Relaxed surfaces of MgZn3Se4 (P-43m)

Miller indices refer to the conventional cell with roughly a = 5.8 Å. A slab's termination, or an adsorbate's site, needn't be the most stable one. Unless it was free, the lattice is the bulk crystal's, which may come from another functional.

A (210) slab (4 Mg, 16 Se and 12 Zn atoms), relaxed in r2SCAN with the first 14 atoms held:
32
Lattice="5.7373 0 0 0 12.829 0 0 0 25.8661" pbc="T T F"
Zn 2.869 5.132 11.009
Zn 0 11.546 11.009
Se 4.267 0.594 11.634
Se 1.47 7.04 11.698
Mg 0 2.566 12.292
Zn 2.869 8.98 12.292
Se 4.267 4.538 12.949
Se 1.47 10.921 12.885
Zn 2.869 0 13.574
Zn 0 6.414 13.574
Se 4.267 8.291 14.2
Se 1.47 1.908 14.264
Zn 2.869 3.849 14.857
Mg 0 10.263 14.857
Se 4.025 2.057 7.743
Mg 0.501 1.324 8.541
Zn 4.959 3.912 8.99
Se 3.9 5.961 8.952
Se 1.423 11.956 9.01
Zn 3.139 0.672 9.539
Mg 5.351 7.65 10.118
Se 1.269 3.252 10.171
Se 4.17 9.78 10.375
Se 1.313 5.658 15.524
Se 4.262 12.267 15.511
Zn 2.433 7.73 15.642
Zn 5.683 1.384 16.153
Se 4.405 3.379 16.781
Se 1.359 9.465 16.9
Zn 2.399 11.559 16.87
Zn 2.822 1.953 17.518
Se 1.227 0.459 18.107
